Relaxed structures from a DFT study of Ge on N's site at the coherent twin boundary on (111) in BN (F-43m)

They can include metastable forms and reference structures, such as a clean host or a free molecule. Learned potentials proposed many of the starting structures, and made any amorphous part.

A guest at one site (B192GeN191, charge -1), relaxed in r2SCAN:
384
Lattice="7.6573 -4.4209 0 0 8.8419 0 0 0 33.382" pbc="T T T"
N 6.38 -2.21 1.525
N 0.001 0 1.523
N 2.552 -0.001 1.524
N 5.104 0 1.523
N 7.656 0 1.525
N 1.276 2.21 1.524
N 3.829 2.21 1.524
N 6.382 2.211 1.525
N 2.552 4.42 1.523
N 5.106 4.421 1.525
N 1.276 6.63 1.525
N 3.828 6.63 1.525
B 5.105 -2.948 2.053
B 7.656 -2.947 2.05
B 3.828 -0.738 2.05
B 6.378 -0.735 2.05
B 2.552 1.473 2.051
B 5.105 1.474 2.05
B 1.275 3.684 2.05
B 3.829 3.684 2.05
B 6.384 3.685 2.05
B 0 5.894 2.053
B 2.552 5.891 2.05
B 1.276 8.104 2.05
N 5.105 -2.948 3.606
N 7.655 -2.946 3.599
N 3.828 -0.74 3.599
N 6.375 -0.734 3.599
N 2.552 1.473 3.601
N 5.107 1.475 3.599
N 1.273 3.685 3.599
N 3.831 3.685 3.599
N 6.386 3.687 3.599
N 0 5.894 3.606
N 2.552 5.888 3.599
N 1.276 8.102 3.599
B 6.383 -3.682 4.133
B 5.102 -1.473 4.133
B 7.648 -1.469 4.123
B 1.274 0.735 4.127
B 3.83 0.735 4.127
B 6.379 0.739 4.133
B 2.552 2.949 4.127
B 5.113 2.952 4.123
B 1.275 5.154 4.133
B 3.829 5.154 4.133
B 0.003 7.369 4.133
B 2.552 7.358 4.123
N 6.384 -3.681 5.687
N 5.1 -1.473 5.687
N 7.64 -1.464 5.663
N 1.271 0.734 5.67
N 3.833 0.734 5.67
N 6.378 0.74 5.687
N 2.552 2.953 5.67
N 5.121 2.957 5.663
N 1.274 5.153 5.687
N 3.83 5.153 5.687
N 2.552 7.349 5.663
N 0.004 7.368 5.687
B 6.375 -2.206 6.213
B 0.005 0.003 6.218
B 2.552 -0.028 6.183
B 5.099 0.003 6.218
B 7.65 0.002 6.213
B 1.252 2.224 6.183
B 3.852 2.224 6.183
B 6.386 2.215 6.213
B 2.552 4.415 6.218
B 5.112 4.423 6.213
B 1.278 6.624 6.213
B 3.827 6.624 6.213
N 2.552 -0.043 7.697
N 1.239 2.232 7.697
N 3.865 2.232 7.697
N 6.372 -2.204 7.771
N 0.006 0.003 7.78
N 5.098 0.003 7.78
N 7.647 0.004 7.771
N 6.389 2.216 7.771
N 2.552 4.414 7.78
N 5.114 4.425 7.771
N 1.277 6.62 7.771
N 3.827 6.62 7.771
B 2.552 1.473 8.064
B 5.105 -2.948 8.306
B 7.651 -2.934 8.304
B 3.82 -0.749 8.304
B 6.372 -0.732 8.31
B 5.11 1.487 8.304
B 1.262 3.682 8.304
B 3.843 3.682 8.304
B 6.39 3.689 8.31
B 0 5.894 8.306
B 2.552 5.884 8.31
B 1.285 8.093 8.304
N 5.105 -2.948 9.89
N 7.574 -2.931 9.893
N 3.856 -0.817 9.893
N 6.37 -0.731 9.889
Ge 2.552 1.473 9.891
N 5.187 1.49 9.893
N 1.22 3.747 9.893
N 3.884 3.747 9.893
N 6.392 3.69 9.889
N 0 5.894 9.89
N 2.552 5.881 9.889
N 1.249 8.025 9.893
B 6.346 -2.206 10.411
B 0.003 0.002 10.411
B 5.101 0.001 10.411
B 7.635 0.027 10.411
B 6.416 2.215 10.411
B 2.552 4.417 10.411
B 5.127 4.448 10.411
B 1.263 6.598 10.411
B 3.841 6.598 10.411
B 2.552 -0.229 10.504
B 1.078 2.324 10.504
B 4.026 2.324 10.504
N 6.368 -2.204 11.999
N 0.003 0.002 11.989
N 5.101 0.002 11.989
N 7.645 0.008 11.999
N 6.394 2.217 11.999
N 2.552 4.416 11.989
N 5.117 4.429 11.999
N 1.275 6.617 11.999
N 3.829 6.617 11.999
N 2.552 -0.057 12.06
N 1.227 2.239 12.06
N 3.878 2.239 12.06
B 6.383 -3.678 12.509
B 5.098 -1.475 12.509
B 7.637 -1.462 12.545
B 1.273 0.735 12.517
B 3.831 0.735 12.517
B 6.379 0.743 12.509
B 2.552 2.95 12.517
B 5.125 2.959 12.545
B 1.271 5.152 12.509
B 3.833 5.152 12.509
B 2.552 7.345 12.545
B 0.006 7.367 12.509
N 6.384 -3.681 14.088
N 5.1 -1.473 14.088
N 7.64 -1.464 14.11
N 1.274 0.735 14.095
N 3.831 0.735 14.095
N 6.377 0.74 14.088
N 2.552 2.95 14.095
N 5.121 2.957 14.11
N 1.275 5.153 14.088
N 3.829 5.153 14.088
N 2.552 7.349 14.11
N 0.004 7.369 14.088
B 5.105 -2.948 14.598
B 7.655 -2.945 14.606
B 3.827 -0.74 14.606
B 6.373 -0.733 14.609
B 2.552 1.473 14.6
B 5.107 1.476 14.606
B 1.272 3.684 14.606
B 3.832 3.684 14.606
B 6.389 3.688 14.609
B 0 5.894 14.598
B 2.552 5.885 14.609
B 1.277 8.102 14.606
N 5.105 -2.948 16.173
N 7.656 -2.947 16.178
N 3.828 -0.738 16.178
N 6.376 -0.734 16.179
N 2.552 1.473 16.176
N 5.105 1.474 16.178
N 1.275 3.684 16.178
N 3.829 3.684 16.178
N 6.386 3.687 16.179
N 0 5.894 16.173
N 2.552 5.889 16.179
N 1.276 8.104 16.178
B 6.38 -2.21 16.687
B 0.001 0.001 16.691
B 2.552 0 16.688
B 5.103 0.001 16.691
B 7.656 0 16.687
B 1.276 2.21 16.688
B 3.828 2.21 16.688
B 6.382 2.211 16.687
B 2.552 4.419 16.691
B 5.106 4.421 16.687
B 1.276 6.63 16.687
B 3.828 6.63 16.687
N 6.38 -2.211 18.258
N 0.001 0 18.26
N 2.552 0 18.258
N 5.104 0 18.26
N 7.656 0 18.258
N 1.276 2.21 18.258
N 3.828 2.21 18.258
N 6.381 2.21 18.258
N 2.552 4.42 18.26
N 5.105 4.421 18.258
N 1.276 6.63 18.258
N 3.828 6.63 18.258
B 6.381 -3.684 18.771
B 2.552 -1.474 18.771
B 5.104 -1.474 18.771
B 1.276 0.737 18.772
B 3.828 0.737 18.772
B 6.381 0.737 18.771
B 0 2.947 18.771
B 2.552 2.947 18.772
B 5.105 2.947 18.771
B 1.276 5.157 18.771
B 3.828 5.157 18.771
B 0 7.368 18.771
N 6.381 -3.684 20.339
N 2.552 -1.474 20.339
N 5.104 -1.474 20.339
N 1.276 0.737 20.339
N 3.828 0.737 20.339
N 6.381 0.737 20.339
N 0 2.947 20.339
N 2.552 2.947 20.339
N 5.105 2.947 20.339
N 1.276 5.157 20.339
N 3.828 5.157 20.339
N 0 7.368 20.339
B 5.105 -2.948 20.854
B 1.276 -0.737 20.853
B 3.828 -0.737 20.853
B 6.381 -0.737 20.853
B 0 1.473 20.853
B 2.552 1.473 20.854
B 5.105 1.473 20.853
B 1.276 3.684 20.853
B 3.828 3.684 20.853
B 6.381 3.684 20.853
B 0 5.894 20.854
B 2.552 5.894 20.853
N 5.105 -2.948 22.419
N 1.276 -0.737 22.419
N 3.828 -0.737 22.419
N 6.381 -0.737 22.419
N 0 1.473 22.419
N 2.552 1.473 22.419
N 5.105 1.473 22.419
N 1.276 3.684 22.419
N 3.828 3.684 22.419
N 6.381 3.684 22.419
N 0 5.894 22.419
N 2.552 5.894 22.419
B 3.828 -2.211 22.935
B 6.381 -2.211 22.935
B 0 0 22.935
B 2.552 0 22.935
B 5.105 0 22.935
B 1.276 2.21 22.935
B 3.828 2.21 22.935
B 6.381 2.21 22.935
B 0 4.421 22.935
B 2.552 4.421 22.935
B 5.105 4.421 22.935
B 1.276 6.631 22.935
N 3.828 -2.211 24.498
N 6.381 -2.211 24.498
N 0 0 24.498
N 2.552 0 24.498
N 5.105 0 24.498
N 1.276 2.21 24.498
N 3.828 2.21 24.498
N 6.381 2.21 24.498
N 0 4.421 24.498
N 2.552 4.421 24.498
N 5.105 4.421 24.498
N 1.276 6.631 24.498
B 6.381 -3.684 25.02
B 2.552 -1.474 25.02
B 5.105 -1.474 25.02
B 1.276 0.736 25.02
B 3.828 0.736 25.02
B 6.381 0.736 25.02
B 0 2.947 25.02
B 2.552 2.947 25.02
B 5.105 2.947 25.02
B 1.276 5.157 25.02
B 3.828 5.157 25.02
B 0 7.368 25.02
N 6.381 -3.684 26.594
N 2.552 -1.474 26.594
N 5.105 -1.474 26.594
N 1.276 0.736 26.594
N 3.828 0.736 26.594
N 6.381 0.736 26.594
N 0 2.947 26.594
N 2.552 2.947 26.594
N 5.105 2.947 26.594
N 1.276 5.157 26.594
N 3.828 5.157 26.594
N 0 7.368 26.594
B 3.828 -2.211 27.116
B 6.381 -2.211 27.116
B 0 0 27.116
B 2.552 0 27.116
B 5.105 0 27.116
B 1.276 2.21 27.116
B 3.828 2.21 27.116
B 6.381 2.21 27.116
B 0 4.421 27.116
B 2.552 4.421 27.116
B 5.105 4.421 27.116
B 1.276 6.631 27.116
N 3.828 -2.211 28.674
N 6.381 -2.211 28.674
N 0 0 28.674
N 2.552 0 28.674
N 5.105 0 28.674
N 1.276 2.21 28.674
N 3.828 2.21 28.674
N 6.381 2.21 28.674
N 0 4.421 28.674
N 2.552 4.421 28.674
N 5.105 4.421 28.674
N 1.276 6.631 28.674
B 5.105 -2.948 29.196
B 1.276 -0.737 29.196
B 3.828 -0.737 29.196
B 6.381 -0.737 29.196
B 0 1.473 29.196
B 2.552 1.473 29.196
B 5.105 1.473 29.196
B 1.276 3.684 29.196
B 3.828 3.684 29.196
B 6.381 3.684 29.196
B 0 5.894 29.196
B 2.552 5.894 29.196
N 5.105 -2.948 30.752
N 1.276 -0.737 30.752
N 3.828 -0.737 30.752
N 6.381 -0.737 30.752
N 0 1.473 30.752
N 2.552 1.473 30.752
N 5.105 1.473 30.752
N 1.276 3.684 30.752
N 3.828 3.684 30.752
N 6.381 3.684 30.752
N 0 5.894 30.752
N 2.552 5.894 30.752
B 6.381 -3.684 31.275
B 2.552 -1.474 31.275
B 5.104 -1.474 31.275
B 1.276 0.737 31.275
B 3.828 0.737 31.275
B 6.381 0.737 31.275
B 0 2.947 31.275
B 2.552 2.947 31.275
B 5.105 2.947 31.275
B 1.276 5.157 31.275
B 3.828 5.157 31.275
B 0 7.368 31.275
N 6.381 -3.684 32.829
N 2.552 -1.474 32.83
N 5.104 -1.474 32.829
N 1.276 0.737 32.829
N 3.828 0.737 32.829
N 6.381 0.737 32.829
N -0.001 2.947 32.83
N 2.552 2.947 32.829
N 5.105 2.947 32.83
N 1.276 5.157 32.829
N 3.828 5.157 32.829
N 0 7.368 32.829
B 6.38 -2.211 33.355
B 0 0 33.354
B 2.552 0 33.354
B 5.104 0 33.354
B 1.276 2.21 33.354
B 3.828 2.21 33.354
B 6.381 2.21 33.355
B -0.001 4.421 33.355
B 2.552 4.42 33.354
B 5.105 4.421 33.355
B 1.276 6.631 33.355
B 3.828 6.631 33.355

A guest at one site (B192GeN191, charge -1), relaxed in r2SCAN:
384
Lattice="7.6573 -4.4209 0 0 8.8419 0 0 0 33.382" pbc="T T T"
N 3.824 -2.208 1.515
N 6.379 -2.209 1.516
N 0 0 1.518
N 2.555 0.001 1.516
N 5.105 0 1.522
N 1.279 2.211 1.516
N 3.834 2.213 1.515
N 6.382 2.208 1.516
N 0 4.415 1.515
N 2.553 4.421 1.522
N 5.103 4.422 1.516
N 1.276 6.629 1.516
B 5.097 -2.942 2.039
B 1.279 -0.738 2.045
B 3.827 -0.735 2.048
B 6.381 -0.739 2.048
B 0 1.476 2.045
B 2.561 1.478 2.039
B 5.108 1.474 2.048
B 1.277 3.682 2.048
B 3.831 3.686 2.048
B 6.379 3.683 2.045
B 0 5.885 2.039
B 2.55 5.895 2.048
N 5.089 -2.938 3.579
N 1.282 -0.74 3.588
N 3.827 -0.734 3.603
N 6.38 -0.74 3.603
N 0 1.48 3.588
N 2.569 1.483 3.579
N 5.109 1.474 3.603
N 1.278 3.681 3.603
N 3.831 3.687 3.603
N 6.376 3.681 3.588
N 0 5.876 3.579
N 2.549 5.895 3.603
B 6.356 -3.67 4.101
B 2.55 -1.472 4.133
B 5.1 -1.472 4.129
B 3.833 0.741 4.129
B 6.383 0.731 4.129
B 1.301 0.751 4.101
B 0 2.944 4.133
B 2.558 2.949 4.129
B 5.108 2.949 4.133
B 1.275 5.152 4.129
B 3.825 5.162 4.129
B 0 7.339 4.101
N 6.342 -3.662 5.616
N 1.315 0.759 5.616
N 0 7.323 5.616
N 2.552 -1.474 5.694
N 5.099 -1.47 5.688
N 3.835 0.74 5.688
N 6.381 0.73 5.688
N 0 2.947 5.694
N 5.105 2.947 5.694
N 2.558 2.951 5.688
N 1.277 5.151 5.688
N 3.823 5.161 5.688
B 0 0 5.973
B 3.829 -2.211 6.224
B 6.377 -2.205 6.218
B 2.559 0.001 6.218
B 5.105 0 6.218
B 1.281 2.216 6.218
B 3.829 2.21 6.224
B 6.379 2.204 6.218
B 0 4.421 6.224
B 2.553 4.421 6.218
B 5.098 4.422 6.218
B 1.279 6.625 6.218
N 3.836 -2.215 7.79
N 6.346 -2.135 7.796
Ge 0 0 7.786
N 2.636 -0.007 7.796
N 5.105 0 7.785
N 6.334 2.142 7.796
N 3.822 2.206 7.79
N 1.312 2.286 7.796
N 0 4.429 7.79
N 2.553 4.421 7.785
N 5.022 4.414 7.796
N 1.324 6.563 7.796
B 5.103 -2.946 8.32
B 3.864 -0.737 8.31
B 6.364 -0.707 8.31
B 5.088 1.443 8.31
B 2.554 1.475 8.32
B 1.294 3.714 8.31
B 3.794 3.684 8.31
B 0 5.893 8.32
B 2.57 5.864 8.31
B 1.475 -0.852 8.402
B 0 1.703 8.402
B 6.183 3.569 8.402
N 5.111 -2.951 9.912
N 3.843 -0.741 9.91
N 6.378 -0.723 9.91
N 2.546 1.47 9.912
N 5.095 1.463 9.91
N 1.28 3.698 9.91
N 3.815 3.68 9.91
N 0 5.902 9.912
N 2.563 5.884 9.91
N 1.325 -0.765 9.97
N 0 1.53 9.97
N 6.333 3.656 9.97
B 3.836 -2.215 10.424
B 6.382 -2.194 10.447
B 0 0 10.423
B 2.566 -0.008 10.447
B 5.105 0 10.43
B 1.276 2.226 10.447
B 3.822 2.206 10.424
B 6.367 2.203 10.447
B 0 4.429 10.424
B 2.553 4.421 10.43
B 5.091 4.413 10.447
B 1.29 6.624 10.447
N 3.829 -2.21 12.004
N 6.374 -2.204 12.016
N 0 0 12.006
N 2.562 0.003 12.016
N 5.105 0 12.008
N 1.284 2.217 12.016
N 3.829 2.211 12.004
N 6.379 2.2 12.016
N 0 4.421 12.004
N 2.553 4.421 12.008
N 5.096 4.424 12.016
N 1.278 6.621 12.016
B 6.379 -3.683 12.518
B 2.555 -1.475 12.52
B 5.102 -1.472 12.522
B 1.279 0.738 12.518
B 3.832 0.738 12.522
B 6.381 0.733 12.522
B 0 2.949 12.52
B 2.556 2.949 12.522
B 5.103 2.946 12.52
B 1.277 5.154 12.522
B 3.826 5.159 12.522
B 0 7.365 12.518
N 6.381 -3.684 14.092
N 2.553 -1.474 14.093
N 5.103 -1.473 14.094
N 1.277 0.737 14.092
N 3.831 0.738 14.094
N 6.382 0.734 14.094
N 0 2.948 14.093
N 2.555 2.948 14.094
N 5.105 2.947 14.093
N 1.276 5.155 14.094
N 3.827 5.159 14.094
N 0 7.368 14.092
B 5.104 -2.947 14.604
B 1.277 -0.737 14.602
B 3.829 -0.736 14.605
B 6.381 -0.737 14.605
B 0 1.474 14.602
B 2.554 1.474 14.604
B 5.106 1.473 14.605
B 1.277 3.684 14.605
B 3.829 3.685 14.605
B 6.381 3.684 14.602
B 0 5.893 14.604
B 2.552 5.894 14.605
N 5.105 -2.947 16.174
N 1.276 -0.737 16.174
N 3.829 -0.737 16.175
N 6.381 -0.737 16.175
N 0 1.474 16.174
N 2.553 1.474 16.174
N 5.106 1.474 16.175
N 1.277 3.684 16.175
N 3.829 3.684 16.175
N 6.381 3.684 16.174
N 0 5.894 16.174
N 2.552 5.895 16.175
B 3.829 -2.21 16.687
B 6.381 -2.211 16.687
B 0 0 16.686
B 2.553 0 16.687
B 5.105 0 16.688
B 1.277 2.21 16.687
B 3.829 2.211 16.687
B 6.382 2.211 16.687
B 0 4.421 16.687
B 2.553 4.421 16.688
B 5.105 4.421 16.687
B 1.276 6.631 16.687
N 3.829 -2.211 18.255
N 6.381 -2.211 18.255
N 0 0 18.255
N 2.553 0 18.255
N 5.105 0 18.255
N 1.277 2.21 18.255
N 3.829 2.21 18.255
N 6.382 2.211 18.255
N 0 4.421 18.255
N 2.553 4.421 18.255
N 5.105 4.421 18.255
N 1.276 6.631 18.255
B 6.381 -3.684 18.77
B 2.553 -1.474 18.77
B 5.105 -1.474 18.77
B 1.276 0.737 18.77
B 3.829 0.737 18.77
B 6.381 0.737 18.77
B 0 2.947 18.77
B 2.553 2.947 18.77
B 5.105 2.947 18.77
B 1.277 5.158 18.77
B 3.829 5.158 18.77
B 0 7.368 18.77
N 6.381 -3.684 20.335
N 2.553 -1.474 20.335
N 5.105 -1.474 20.335
N 1.277 0.737 20.335
N 3.829 0.737 20.335
N 6.381 0.737 20.335
N 0 2.947 20.335
N 2.553 2.947 20.335
N 5.105 2.947 20.335
N 1.277 5.158 20.335
N 3.829 5.158 20.335
N 0 7.368 20.335
B 5.105 -2.947 20.852
B 1.277 -0.737 20.852
B 3.829 -0.737 20.852
B 6.381 -0.737 20.851
B 0 1.474 20.852
B 2.553 1.474 20.852
B 5.105 1.474 20.851
B 1.277 3.684 20.851
B 3.829 3.684 20.852
B 6.381 3.684 20.852
B 0 5.895 20.852
B 2.553 5.895 20.851
N 5.105 -2.947 22.415
N 1.277 -0.737 22.415
N 3.829 -0.737 22.415
N 6.381 -0.737 22.415
N 0 1.474 22.415
N 2.553 1.474 22.415
N 5.105 1.474 22.415
N 1.277 3.684 22.415
N 3.829 3.684 22.415
N 6.381 3.684 22.415
N 0 5.895 22.415
N 2.553 5.895 22.415
B 3.829 -2.211 22.933
B 6.381 -2.211 22.933
B 0 0 22.933
B 2.553 0 22.933
B 5.105 0 22.933
B 1.277 2.21 22.933
B 3.829 2.21 22.933
B 6.381 2.21 22.933
B 0 4.421 22.933
B 2.553 4.421 22.933
B 5.105 4.421 22.933
B 1.277 6.631 22.933
N 3.829 -2.211 24.493
N 6.381 -2.211 24.493
N 0 0 24.493
N 2.553 0 24.493
N 5.105 0 24.493
N 1.277 2.21 24.493
N 3.829 2.21 24.493
N 6.381 2.21 24.493
N 0 4.421 24.493
N 2.553 4.421 24.493
N 5.105 4.421 24.493
N 1.277 6.631 24.493
B 6.381 -3.684 25.017
B 2.553 -1.474 25.017
B 5.105 -1.474 25.017
B 1.277 0.737 25.017
B 3.829 0.737 25.017
B 6.381 0.737 25.017
B 0 2.947 25.017
B 2.553 2.947 25.017
B 5.105 2.947 25.017
B 1.277 5.158 25.017
B 3.829 5.158 25.017
B 0 7.368 25.017
N 6.381 -3.684 26.588
N 2.553 -1.474 26.588
N 5.105 -1.474 26.588
N 1.277 0.737 26.588
N 3.829 0.737 26.588
N 6.381 0.737 26.588
N 0 2.947 26.588
N 2.553 2.947 26.588
N 5.105 2.947 26.588
N 1.277 5.158 26.588
N 3.829 5.158 26.588
N 0 7.368 26.588
B 3.829 -2.211 27.113
B 6.381 -2.211 27.113
B 0 0 27.113
B 2.553 0 27.113
B 5.105 0 27.113
B 1.277 2.21 27.113
B 3.829 2.21 27.113
B 6.381 2.21 27.113
B 0 4.421 27.113
B 2.553 4.421 27.113
B 5.105 4.421 27.113
B 1.277 6.631 27.113
N 3.829 -2.21 28.668
N 6.381 -2.211 28.668
N 0 0 28.668
N 2.553 0 28.668
N 5.105 0 28.668
N 1.277 2.21 28.668
N 3.829 2.21 28.668
N 6.381 2.21 28.668
N 0 4.421 28.668
N 2.553 4.421 28.668
N 5.105 4.421 28.668
N 1.276 6.631 28.668
B 5.105 -2.947 29.192
B 1.276 -0.737 29.191
B 3.829 -0.737 29.191
B 6.381 -0.737 29.191
B 0 1.473 29.191
B 2.553 1.474 29.192
B 5.105 1.474 29.191
B 1.277 3.684 29.191
B 3.829 3.684 29.191
B 6.382 3.684 29.191
B 0 5.894 29.192
B 2.553 5.895 29.191
N 5.105 -2.947 30.746
N 1.276 -0.737 30.745
N 3.829 -0.737 30.745
N 6.381 -0.737 30.745
N 0 1.473 30.745
N 2.553 1.474 30.746
N 5.105 1.474 30.745
N 1.277 3.684 30.745
N 3.829 3.684 30.745
N 6.382 3.684 30.745
N 0 5.894 30.746
N 2.552 5.895 30.745
B 6.381 -3.684 31.271
B 2.552 -1.473 31.27
B 5.105 -1.473 31.271
B 1.277 0.737 31.271
B 3.829 0.737 31.271
B 6.381 0.736 31.271
B 0 2.947 31.27
B 2.553 2.948 31.271
B 5.106 2.948 31.27
B 1.277 5.157 31.271
B 3.829 5.158 31.271
B 0 7.368 31.271
N 6.381 -3.684 32.823
N 2.552 -1.473 32.821
N 5.104 -1.473 32.823
N 1.277 0.737 32.823
N 3.83 0.737 32.823
N 6.381 0.736 32.823
N 0 2.946 32.821
N 2.554 2.948 32.823
N 5.106 2.948 32.821
N 1.277 5.157 32.823
N 3.828 5.158 32.823
N 0 7.368 32.823
B 3.826 -2.209 33.348
B 6.381 -2.21 33.349
B 2.553 0 33.349
B 1.277 2.211 33.349
B 3.832 2.212 33.348
B 6.381 2.21 33.349
B 0 4.418 33.348
B 5.104 4.421 33.349
B 1.276 6.631 33.349
B 0 0 33.35
B 5.105 0 33.351
B 2.553 4.421 33.351
